Relaxed structures: P-4m2 InGaSb2(100) [zincblende (110)] on P-4m2 InGaP2(112) [zincblende (110)]

3 cells of InGaSb2(100) on 2 of InGaP2(112), with [011] along [11-1]; the film is strained by +3.8% and +2.2% in the plane and −1.6% along its normal. The learned potential PET-MAD placed the film on the substrate, for up to three pairs of terminations. DFT then relaxed up to 6 Å on each side of the interface, with the rest of the substrate held and the rest of the film rigid, and the same atoms of each slab alone.

The interface (37 Ga, 37 In, 44 P and 30 Sb atoms), relaxed in r2SCAN+rVV10:
148
Lattice="0 8.0219 0 -11.2703 0 0 0 0 56" pbc="T T F"
P -7.092 1.657 6.874
P -1.456 1.657 6.874
P -7.317 5.893 7.029
P -1.682 5.893 7.029
In -6.013 3.819 7.537
In -0.378 3.819 7.537
Ga -6.036 7.747 7.603
Ga -0.401 7.747 7.603
In -8.452 1.778 9.05
In -2.817 1.778 9.05
Ga -8.462 5.791 9.126
Ga -2.827 5.791 9.126
P -9.868 7.706 9.093
P -4.233 7.706 9.093
P -9.857 3.874 9.271
P -4.222 3.874 9.271
P -7.05 5.732 11.073
P -1.415 5.732 11.073
P -7.087 1.892 11.223
P -1.452 1.892 11.223
Ga -5.654 3.798 11.194
Ga -0.019 3.798 11.194
In -5.652 7.838 11.199
In -0.017 7.838 11.199
P -9.861 3.742 13.089
P -4.226 3.742 13.089
Ga -8.453 1.822 13.174
Ga -2.818 1.822 13.174
In -8.453 5.833 13.174
In -2.818 5.833 13.174
P -9.861 7.925 13.259
P -4.226 7.925 13.259
P -7.044 1.762 15.094
P -1.409 1.762 15.094
In -5.635 3.854 15.179
In 0 3.854 15.179
Ga -5.635 7.865 15.179
Ga 0 7.865 15.179
P -7.044 5.945 15.264
P -1.409 5.945 15.264
P -9.861 7.805 17.099
P -4.226 7.805 17.099
In -8.453 1.875 17.184
In -2.818 1.875 17.184
Ga -8.453 5.886 17.184
Ga -2.818 5.886 17.184
P -9.861 3.966 17.269
P -4.226 3.966 17.269
P -7.044 5.826 19.105
P -1.409 5.826 19.105
Ga -5.635 3.906 19.19
Ga 0 3.906 19.19
In -5.635 7.917 19.19
In 0 7.917 19.19
P -7.044 1.987 19.275
P -1.409 1.987 19.275
P -9.861 3.846 21.11
P -4.226 3.846 21.11
Ga -8.453 1.927 21.195
Ga -2.818 1.927 21.195
In -8.453 5.938 21.195
In -2.818 5.938 21.195
P -9.861 0.007 21.28
P -4.226 0.007 21.28
P -7.019 1.856 23.147
P -1.521 1.844 23.17
In -0.052 3.882 23.163
In -5.622 3.963 23.207
P -7.014 6.063 23.238
Ga -5.61 7.964 23.201
Ga -0.04 8.008 23.172
P -1.377 6.037 23.294
P -9.887 7.922 25.044
P -9.784 4.014 25.126
Ga -8.51 5.993 25.059
Ga -2.733 5.976 25.244
P -4.226 7.829 25.173
In -8.374 1.923 25.3
In -2.966 1.989 25.3
P -4.242 4.156 25.328
Ga -11.02 4.042 27.094
Ga -5.821 4.322 27.116
In -5.841 7.614 27.108
P -1.273 2.16 27.175
P -7.63 5.848 27.155
P -1.321 5.881 27.227
In -11.194 7.995 27.189
P -6.679 2.08 27.288
Sb -4.95 5.723 29.195
Ga -10.258 3.301 29.347
Ga -2.398 5.409 29.294
Ga -7.219 1.309 29.377
Sb -9.675 0.638 29.459
Sb -1.656 2.883 29.568
In -6.388 4.595 31.396
In -2.927 1.376 31.519
Sb -5.743 1.772 31.523
Sb -9.259 4.446 31.516
Sb -1.804 6.805 31.523
In -10.282 7.078 31.67
Ga -10.271 3.117 33.638
Sb -1.781 3.084 33.572
Ga -6.569 0.419 33.695
Sb -9.255 0.583 33.749
Ga -2.774 5.655 33.707
Sb -5.492 5.918 33.7
Sb -5.63 1.672 35.859
In -2.774 1.717 35.859
Sb -9.387 4.346 35.859
In -6.53 4.391 35.859
Sb -1.874 7.019 35.859
In -10.287 7.065 35.859
Ga -6.529 0.391 38.046
Sb -9.262 0.516 38.045
Ga -10.286 3.065 38.046
Sb -1.749 3.19 38.045
Ga -2.772 5.739 38.046
Sb -5.506 5.864 38.045
Sb -5.63 1.672 40.232
In -2.774 1.717 40.232
Sb -9.387 4.346 40.232
In -6.53 4.391 40.232
Sb -1.874 7.019 40.232
In -10.287 7.065 40.232
Ga -6.529 0.391 42.419
Sb -9.262 0.516 42.418
Ga -10.286 3.065 42.419
Sb -1.749 3.19 42.418
Ga -2.772 5.739 42.419
Sb -5.506 5.864 42.418
Sb -5.63 1.672 44.605
In -2.774 1.717 44.605
Sb -9.387 4.346 44.605
In -6.53 4.391 44.605
Sb -1.874 7.019 44.605
In -10.287 7.065 44.605
Ga -6.51 0.412 46.832
Sb -9.238 0.548 46.803
Ga -10.267 3.086 46.832
Sb -1.724 3.222 46.803
Ga -2.753 5.76 46.832
Sb -5.481 5.896 46.803
In -3.038 1.346 48.416
In -6.795 4.02 48.416
In -10.552 6.694 48.416
Sb -5.745 1.514 49.143
Sb -9.502 4.188 49.143
Sb -1.989 6.862 49.143

The strained slab of P-4m2 InGaSb2(100) [zincblende (110)] alone (15 Ga, 15 In and 30 Sb atoms), relaxed in r2SCAN+rVV10:
60
Lattice="0 8.0219 0 -11.2703 0 0 0 0 33.6" pbc="T T F"
Sb -9.359 0.405 6.743
Sb -1.844 3.082 6.747
Sb -5.603 5.755 6.744
Ga -6.812 0.015 7.581
Ga -10.567 2.687 7.581
Ga -3.056 5.363 7.582
In -2.773 1.746 9.092
In -6.53 4.419 9.091
In -10.287 7.093 9.091
Sb -5.627 1.703 9.255
Sb -9.384 4.377 9.254
Sb -1.87 7.051 9.255
Ga -6.553 0.378 11.412
Sb -9.293 0.492 11.355
Ga -10.309 3.052 11.412
Sb -1.779 3.166 11.355
Ga -2.796 5.726 11.412
Sb -5.537 5.84 11.354
Sb -5.65 1.67 13.573
In -2.793 1.715 13.573
Sb -9.407 4.344 13.573
In -6.55 4.389 13.573
Sb -1.893 7.018 13.573
In -10.307 7.063 13.573
Ga -6.549 0.39 15.76
Sb -9.282 0.515 15.759
Ga -10.306 3.064 15.76
Sb -1.769 3.189 15.759
Ga -2.792 5.738 15.76
Sb -5.525 5.862 15.759
Sb -5.65 1.67 17.946
In -2.793 1.715 17.946
Sb -9.407 4.344 17.946
In -6.55 4.389 17.946
Sb -1.893 7.018 17.946
In -10.307 7.063 17.946
Ga -6.549 0.39 20.133
Sb -9.282 0.515 20.132
Ga -10.306 3.064 20.133
Sb -1.769 3.189 20.132
Ga -2.792 5.738 20.133
Sb -5.525 5.862 20.132
Sb -5.65 1.67 22.319
In -2.793 1.715 22.319
Sb -9.407 4.344 22.319
In -6.55 4.389 22.319
Sb -1.893 7.018 22.319
In -10.307 7.063 22.319
Ga -6.53 0.41 24.546
Sb -9.258 0.547 24.518
Ga -10.287 3.084 24.546
Sb -1.744 3.221 24.518
Ga -2.773 5.758 24.546
Sb -5.501 5.894 24.518
In -3.058 1.344 26.131
In -6.815 4.018 26.131
In -10.572 6.692 26.131
Sb -5.765 1.512 26.857
Sb -9.522 4.186 26.857
Sb -2.008 6.86 26.857

The interface (37 Ga, 37 In, 44 P and 30 Sb atoms), relaxed in r2SCAN+rVV10:
148
Lattice="0 8.0219 0 -11.2703 0 0 0 0 56" pbc="T T F"
P -7.092 1.657 6.753
P -1.456 1.657 6.753
P -7.317 5.893 6.908
P -1.682 5.893 6.908
In -6.013 3.819 7.416
In -0.378 3.819 7.416
Ga -6.036 7.747 7.481
Ga -0.401 7.747 7.481
In -8.452 1.778 8.929
In -2.817 1.778 8.929
Ga -8.462 5.791 9.005
Ga -2.827 5.791 9.005
P -9.868 7.706 8.972
P -4.233 7.706 8.972
P -9.857 3.874 9.149
P -4.222 3.874 9.149
P -7.05 5.732 10.952
P -1.415 5.732 10.952
P -7.087 1.892 11.102
P -1.452 1.892 11.102
Ga -5.654 3.798 11.073
Ga -0.019 3.798 11.073
In -5.652 7.838 11.077
In -0.017 7.838 11.077
P -9.861 3.742 12.967
P -4.226 3.742 12.967
Ga -8.453 1.822 13.052
Ga -2.818 1.822 13.052
In -8.453 5.833 13.052
In -2.818 5.833 13.052
P -9.861 7.925 13.137
P -4.226 7.925 13.137
P -7.044 1.762 14.973
P -1.409 1.762 14.973
In -5.635 3.854 15.058
In 0 3.854 15.058
P -7.044 5.945 15.143
P -1.409 5.945 15.143
Ga -5.635 7.865 15.058
Ga 0 7.865 15.058
P -9.861 7.805 16.978
P -4.226 7.805 16.978
In -8.453 1.875 17.063
In -2.818 1.875 17.063
P -9.861 3.966 17.148
P -4.226 3.966 17.148
Ga -8.453 5.886 17.063
Ga -2.818 5.886 17.063
P -7.044 5.826 18.983
P -1.409 5.826 18.983
Ga -5.635 3.906 19.068
Ga 0 3.906 19.068
In -5.635 7.917 19.068
In 0 7.917 19.068
P -7.044 1.987 19.153
P -1.409 1.987 19.153
P -9.861 3.846 20.989
P -4.226 3.846 20.989
Ga -8.453 1.927 21.074
Ga -2.818 1.927 21.074
In -8.453 5.938 21.074
In -2.818 5.938 21.074
P -9.861 0.007 21.159
P -4.226 0.007 21.159
P -1.389 1.86 23.024
In -5.694 3.889 23.022
Ga -11.254 7.972 23.041
P -7.154 1.852 23.064
In -11.225 3.947 23.129
P -1.366 6.048 23.114
Ga -5.68 8.011 23.07
P -7.022 6.036 23.168
Ga -2.907 5.997 24.906
P -4.171 4.01 24.995
P -9.788 7.866 24.962
P -4.274 7.926 24.961
Ga -8.367 5.949 25.128
In -2.754 1.931 25.177
In -8.511 2.008 25.266
P -9.879 4.131 25.299
In -0.401 7.83 26.546
Ga -5.443 3.987 26.95
P -1.941 5.907 26.985
Ga -0.268 4.246 27.057
P -6.955 5.856 27.068
P -6.867 2.048 27.217
In -5.443 7.898 27.22
P -1.312 2.09 27.357
In -4.202 3.285 29.174
In -8.103 5.44 29.324
Sb -10.899 5.561 29.379
In -1.056 0.224 29.501
Sb -3.851 0.409 29.524
Sb -7.138 2.796 29.654
Sb -11.02 1.755 31.493
Sb -3.349 4.536 31.526
Sb -7.215 6.968 31.525
Ga -8.331 1.411 31.551
Ga -0.635 4.359 31.564
Ga -4.525 7.009 31.635
In -4.464 2.977 33.638
In -0.741 0.271 33.698
Sb -7.346 2.816 33.657
In -8.23 5.542 33.722
Sb -3.585 0.252 33.763
Sb -11.067 5.582 33.759
Ga -8.241 1.595 35.891
Sb -10.974 1.72 35.89
Ga -0.728 4.269 35.891
Sb -3.461 4.394 35.89
Ga -4.485 6.943 35.891
Sb -7.218 7.068 35.89
Sb -3.586 0.201 38.077
In -0.729 0.246 38.077
Sb -7.343 2.875 38.077
In -4.486 2.921 38.077
Sb -11.099 5.549 38.077
In -8.243 5.594 38.077
Ga -8.241 1.595 40.264
Sb -10.974 1.72 40.263
Ga -0.728 4.269 40.264
Sb -3.461 4.394 40.263
Ga -4.485 6.943 40.264
Sb -7.218 7.068 40.263
Sb -3.586 0.201 42.45
In -0.729 0.246 42.45
Sb -7.343 2.875 42.45
In -4.486 2.921 42.45
Sb -11.099 5.549 42.45
In -8.243 5.594 42.45
Ga -8.241 1.595 44.637
Sb -10.974 1.72 44.636
Ga -0.728 4.269 44.637
Sb -3.461 4.394 44.636
Ga -4.485 6.943 44.637
Sb -7.218 7.068 44.636
Sb -3.548 0.255 46.774
Sb -7.304 2.929 46.774
Sb -11.061 5.603 46.774
In -0.69 0.297 46.913
In -4.447 2.971 46.913
In -8.204 5.645 46.913
Ga -8.483 1.244 48.434
Ga -0.97 3.918 48.434
Ga -4.726 6.592 48.434
Sb -11.037 1.629 49.261
Sb -3.523 4.303 49.261
Sb -7.28 6.977 49.261

The strained slab of P-4m2 InGaSb2(100) [zincblende (110)] alone (15 Ga, 15 In and 30 Sb atoms), relaxed in r2SCAN+rVV10:
60
Lattice="0 8.0219 0 -11.2703 0 0 0 0 33.6" pbc="T T F"
Sb -3.693 0.056 6.771
Sb -7.45 2.73 6.771
Sb -11.207 5.404 6.77
In -4.735 2.571 7.482
In -8.492 5.245 7.482
In -0.979 7.918 7.482
Ga -8.212 1.643 9.077
Sb -10.943 1.772 9.086
Ga -0.698 4.317 9.077
Sb -3.429 4.446 9.087
Ga -4.455 6.991 9.078
Sb -7.186 7.12 9.087
Sb -3.585 0.202 11.297
In -0.718 0.264 11.278
Sb -7.342 2.875 11.297
In -4.475 2.938 11.278
Sb -11.098 5.549 11.297
In -8.232 5.612 11.278
Ga -8.239 1.605 13.476
Sb -10.973 1.73 13.475
Ga -0.726 4.279 13.476
Sb -3.459 4.404 13.475
Ga -4.483 6.953 13.476
Sb -7.216 7.078 13.475
Sb -3.584 0.212 15.662
In -0.727 0.257 15.662
Sb -7.341 2.886 15.662
In -4.484 2.931 15.662
Sb -11.098 5.56 15.662
In -8.241 5.605 15.662
Ga -8.239 1.605 17.849
Sb -10.973 1.73 17.848
Ga -0.726 4.279 17.849
Sb -3.459 4.404 17.848
Ga -4.483 6.953 17.849
Sb -7.216 7.078 17.848
Sb -3.584 0.212 20.035
In -0.727 0.257 20.035
Sb -7.341 2.886 20.035
In -4.484 2.931 20.035
Sb -11.098 5.56 20.035
In -8.241 5.605 20.035
Ga -8.239 1.605 22.222
Sb -10.973 1.73 22.222
Ga -0.726 4.279 22.222
Sb -3.459 4.404 22.222
Ga -4.483 6.953 22.222
Sb -7.216 7.078 22.222
Sb -3.546 0.266 24.359
Sb -7.303 2.939 24.359
Sb -11.059 5.613 24.359
In -0.688 0.307 24.498
In -4.445 2.981 24.498
In -8.202 5.655 24.498
Ga -8.481 1.254 26.019
Ga -0.968 3.928 26.019
Ga -4.724 6.602 26.019
Sb -11.035 1.639 26.846
Sb -3.521 4.313 26.846
Sb -7.278 6.987 26.846
